Relaxed surfaces of NiV4B4 (C2/m)

Miller indices refer to the conventional cell with roughly a = 8.1 Å, b = 3.0 Å, c = 7.2 Å, beta = 109.8°. A slab's termination, or an adsorbate's site, needn't be the most stable one. Unless it was free, the lattice is the bulk crystal's, which may come from another functional.

A (001) slab (16 B, 4 Ni and 16 V atoms), relaxed in r2SCAN:
36
Lattice="3.0575 0 0 0 8.0695 0 0 0 27.8987" pbc="T T F"
Ni 0 6.928 7.288
V 1.529 5.181 8.441
B 1.529 7.606 8.366
V 0 1.194 8.473
B 0 3.574 8.473
V 1.529 2.845 9.834
B 1.529 0.504 9.854
B 0 4.56 9.899
V 0 6.871 9.867
V 0 1.185 11.35
B 0 3.522 11.367
V 1.529 5.223 11.365
B 1.529 7.555 11.352
B 1.529 0.459 12.826
V 1.529 2.876 12.84
B 0 4.49 12.842
V 0 6.91 12.844
Ni 0 1.193 13.944
Ni 1.529 5.233 13.955
B 1.529 1.936 15.057
V 0 3.55 15.059
B 0 5.967 15.073
V 1.529 7.585 15.055
V 0 1.203 16.534
B 1.529 2.904 16.532
V 1.529 5.241 16.548
B 0 6.941 16.547
B 1.529 1.865 17.999
B 0 5.922 18.044
V 1.529 7.624 18.032
V 0 3.58 18.065
B 1.529 2.852 19.425
V 1.529 5.232 19.425
V 0 1.245 19.458
B 0 6.889 19.532
Ni 1.529 7.567 20.611

A (001) slab (8 B, 2 Ni and 8 V atoms), relaxed in r2SCAN with the first 7 atoms held:
18
Lattice="3.0575 0 0 -1.5288 4.0347 0 0 0 26.7974" pbc="T T F"
V 0 1.189 11.358
B 0 3.523 11.358
B 1.529 0.463 12.829
V 1.529 2.877 12.848
Ni 0 1.195 13.949
B 1.529 1.928 15.07
V 0 3.549 15.051
Ni 1.529 2.915 7.283
B 0 3.57 8.386
V 0 1.207 8.451
B 1.529 0.51 9.862
V 1.529 2.838 9.878
V 0 1.212 16.538
B 1.529 2.908 16.536
B 1.529 1.864 17.999
V 0 3.581 18.079
V 0 1.266 19.426
B 1.529 2.828 19.44

A (112) slab (24 B, 6 Ni and 24 V atoms), relaxed in r2SCAN:
54
Lattice="4.3147 0 0 0.0692 9.3587 0 0 0 25.5833" pbc="T T F"
B 3.24 2.661 7.4
B 2.142 6.745 7.37
V 4.302 0.712 7.596
V 3.255 4.84 7.577
Ni 2.154 8.692 7.683
B 2.242 1.357 7.882
V 4.266 7.297 7.901
V 1.024 3.208 7.978
B 1.154 5.428 7.963
B 0.951 8.698 9.313
B 2.07 4.627 9.383
V 3.233 2.71 9.579
V 2.177 6.849 9.554
Ni 1.059 1.323 9.701
V 4.263 5.194 9.942
V 3.207 9.333 9.882
B 4.351 7.42 10.108
B 1.175 3.318 10.161
B 4.128 1.354 11.333
B 0.996 6.618 11.417
V 1.092 8.848 11.546
V 2.146 4.709 11.605
Ni 4.265 3.343 11.769
V 2.06 1.971 11.95
V 3.177 7.203 12.003
B 3.21 0.069 12.136
B 0.078 5.327 12.195
B 3.047 3.367 13.389
B 4.229 8.625 13.448
V 4.262 1.491 13.58
V 1.064 6.722 13.633
Ni 3.174 5.351 13.814
V 0.979 3.984 13.978
V 2.102 9.205 14.038
B 2.128 2.075 14.166
B 3.311 7.34 14.25
B 1.949 5.375 15.423
B 3.088 1.273 15.475
V 3.176 3.5 15.641
V 4.302 8.72 15.702
Ni 2.065 7.371 15.883
V 0.948 1.845 16.029
V 4.207 5.984 16.004
B 1.054 4.066 16.2
B 2.242 9.355 16.271
B 1.971 3.266 17.62
V 2.101 5.486 17.605
V 3.173 1.397 17.682
B 0.882 7.336 17.701
Ni 0.971 0.001 17.9
V 4.185 3.854 18.006
V 3.137 7.981 17.987
B 0.983 1.949 18.213
B 4.199 6.033 18.184

A (20-1) slab (12 B, 3 Ni and 12 V atoms), relaxed in r2SCAN with the first 9 atoms held:
27
Lattice="3.0575 0 0 1.5288 6.8689 0 0 0 25.6863" pbc="T T F"
Ni 1.529 3.917 11.198
V 1.529 1.403 11.824
B 3.058 3.005 12.177
V 3.058 5.389 12.566
B 3.058 0.121 12.837
B 3.058 1.81 13.475
V 1.529 3.411 13.746
B 1.529 5.795 14.136
V 1.529 0.528 14.489
Ni 3.058 2.946 7.282
V 3.058 0.461 8.041
B 1.529 2.035 8.233
V 1.529 4.376 8.646
B 3.058 6.022 8.938
B 1.529 0.844 9.571
V 3.058 2.433 9.829
B 3.058 4.808 10.196
V 1.529 6.432 10.571
Ni 3.058 4.874 15.112
V 3.058 2.369 15.761
B 1.529 3.97 16.131
V 1.529 6.33 16.523
B 1.529 1.088 16.721
B 1.529 2.775 17.434
V 3.058 4.427 17.609
B 3.058 6.747 17.987
V 3.058 1.368 18.28

A (31-1) slab (24 B, 6 Ni and 24 V atoms), relaxed in r2SCAN:
54
Lattice="6.1085 0 0 -2.2336 6.6731 0 0 0 25.4962" pbc="T T F"
B 0.202 4.222 7.373
B 2.292 0.627 7.453
V 2.34 4.329 7.566
Ni 4.597 3.262 7.694
V 4.575 0.624 7.75
V 0.743 2.113 7.907
B 2.952 2.091 7.926
B 0.753 5.796 7.875
V -1.516 5.853 7.873
B 3.945 4.312 9.311
B 0.03 0.594 9.379
V 0.047 4.309 9.526
V 2.281 0.557 9.671
Ni 2.33 3.146 9.684
V 2.291 5.763 9.787
V 4.557 2.062 9.895
B 0.68 2.048 10.13
B -1.54 5.758 10.099
B 1.639 4.225 11.299
B 3.847 0.523 11.38
V 3.854 4.202 11.521
V 0 0.512 11.656
Ni 0.004 3.096 11.739
V 0.015 5.69 11.834
V 2.267 1.997 11.963
B 2.286 5.678 12.093
B 4.485 1.966 12.156
B -0.65 4.164 13.34
B 1.549 0.452 13.403
V 1.568 4.133 13.533
V 3.82 0.44 13.663
Ni 3.831 3.034 13.757
V 3.835 5.617 13.84
V -0.019 1.928 13.975
B -0.011 5.607 14.116
B 2.196 1.904 14.197
B 5.375 0.372 15.397
B 3.155 4.081 15.366
V -0.722 4.068 15.602
V 1.544 0.367 15.709
Ni 1.505 2.984 15.812
V 1.555 5.572 15.826
V 3.788 1.82 15.97
B 3.806 5.536 16.117
B -0.109 1.818 16.185
B 3.083 0.334 17.621
V 5.351 0.277 17.623
B 0.883 4.039 17.571
V 3.092 4.017 17.589
V -0.74 5.506 17.746
Ni -0.762 2.868 17.802
V 1.495 1.8 17.931
B 1.543 5.503 18.043
B 3.633 1.908 18.123

A (100) slab (12 B, 3 Ni and 12 V atoms), relaxed in r2SCAN:
27
Lattice="3.0575 0 0 0 7.085 0 0 0 25.8437" pbc="T T F"
V 0 2.9 7.435
V 0 5.399 8.385
B 1.529 3.894 8.525
B 1.529 2.196 8.822
Ni 0 0.847 8.949
B 1.529 6.622 9.456
B 1.529 4.916 9.932
V 0 3.277 10.038
V 1.529 1.288 11.03
V 0 6.108 10.955
V 1.529 4.105 12.101
B 0 2.476 12.18
B 0 0.759 12.579
Ni 1.529 6.543 12.922
B 0 5.242 13.265
V 1.529 1.895 13.743
B 0 3.524 13.663
V 1.529 4.713 14.814
V 0 6.977 14.889
V 0 2.723 15.805
B 1.529 1.085 15.912
B 1.529 6.464 16.388
Ni 0 5.153 16.895
B 1.529 3.804 17.022
B 1.529 2.106 17.319
V 0 0.601 17.459
V 0 3.1 18.409

A (201) slab (16 B, 4 Ni and 16 V atoms), relaxed in r2SCAN:
36
Lattice="3.0575 0 0 1.5288 9.2612 0 0 0 25.5008" pbc="T T F"
V 3.058 5.086 7.403
V 1.529 3.012 7.549
B 1.529 6.541 7.943
Ni 1.529 0.404 8.309
B 1.529 8.288 8.266
B 3.058 1.766 8.622
B 3.058 3.482 9.006
V 3.058 7.221 9.268
V 1.529 4.995 9.557
V 1.529 2.302 10.205
V 3.058 0.106 10.313
B 3.058 3.823 10.775
B 3.058 5.574 11.074
Ni 1.529 6.904 11.292
B 3.058 8.228 11.503
B 1.529 0.689 11.858
V 1.529 4.466 12.253
V 3.058 2.213 12.43
V 1.529 8.774 13.071
V 3.058 6.521 13.248
B 1.529 1.037 13.643
B 1.529 2.759 13.998
Ni 3.058 4.083 14.209
B 1.529 5.413 14.427
B 1.529 7.164 14.725
V 3.058 1.62 15.188
V 3.058 8.685 15.295
V 3.058 5.992 15.943
V 1.529 3.766 16.233
B 1.529 7.505 16.495
B 1.529 9.221 16.879
Ni 1.529 1.322 17.192
B 3.058 2.699 17.235
B 3.058 4.446 17.558
V 3.058 7.975 17.951
V 1.529 5.901 18.098

A (11-2) slab (40 B, 10 Ni and 40 V atoms), relaxed in r2SCAN:
90
Lattice="8.2593 0 0 -0.0918 8.6288 0 0 0 26.1045" pbc="T T F"
Ni 5.705 1.143 7.289
B 4.152 2.373 7.608
B 3.991 6.726 7.655
V 2.016 2.147 8.132
V 1.948 6.462 8.128
B 0.065 3.262 8.206
B 0.004 7.577 8.201
V 3.759 0.089 8.293
V 3.718 4.403 8.272
V 6.177 3.193 8.622
B 1.473 4.246 8.615
V 6.122 7.499 8.618
B 1.421 8.559 8.621
V 7.866 1.121 8.842
V 7.827 5.443 8.86
B 5.688 5.264 9.212
B 5.713 0.941 9.285
Ni 4.1 2.181 9.633
Ni 4.067 6.466 9.615
B 2.494 3.406 9.844
B 2.451 7.705 9.856
B 6.7 0.04 10.449
V 0.313 3.216 10.379
B 6.654 4.361 10.443
V 0.263 7.523 10.377
V 2.028 1.108 10.541
V 1.977 5.423 10.543
V 4.483 4.288 10.9
V 4.429 8.599 10.904
B 8.108 1.02 11.029
B 8.06 5.338 11.035
V 6.199 2.169 11.113
V 6.149 6.48 11.11
B 4.015 2.011 11.636
B 3.966 6.329 11.624
Ni 2.41 3.223 11.892
Ni 2.356 7.538 11.899
B 0.848 0.132 12.178
B 0.804 4.444 12.178
V 6.875 4.274 12.672
V 6.826 8.585 12.677
B 5.011 1.109 12.762
B 4.965 5.424 12.76
V 0.333 2.176 12.875
V 0.286 6.49 12.881
V 2.833 1.02 13.23
V 2.788 5.335 13.224
B 6.414 2.087 13.343
B 6.368 6.4 13.344
V 4.507 3.24 13.428
V 4.458 7.551 13.432
B 2.318 3.064 13.927
B 2.27 7.381 13.927
Ni 0.718 4.286 14.205
Ni 0.664 8.602 14.213
B 7.411 1.185 14.469
B 7.368 5.496 14.48
V 5.226 1.027 14.991
V 5.185 5.345 14.994
B 3.317 2.176 15.076
B 3.273 6.487 15.07
V 6.904 3.226 15.201
V 6.85 7.537 15.204
V 1.138 2.088 15.564
V 1.097 6.402 15.561
B 4.725 3.156 15.656
V 2.811 4.302 15.728
B 4.68 7.464 15.661
V 2.761 8.609 15.726
B 0.623 4.12 16.248
B 0.58 8.419 16.26
Ni 7.325 1.015 16.471
Ni 7.266 5.359 16.489
B 5.712 2.255 16.819
B 5.645 6.561 16.893
V 3.507 6.382 17.244
V 3.559 2.075 17.263
V 5.248 0.003 17.483
B 1.653 3.266 17.483
V 5.212 4.325 17.486
B 1.601 7.579 17.49
V 7.667 3.107 17.812
V 7.615 7.422 17.833
B 3.07 4.247 17.903
B 3.009 8.563 17.899
V 1.149 1.049 17.973
V 1.126 5.362 17.976
B 7.342 5.099 18.449
B 7.273 0.823 18.496
Ni 5.72 2.053 18.815
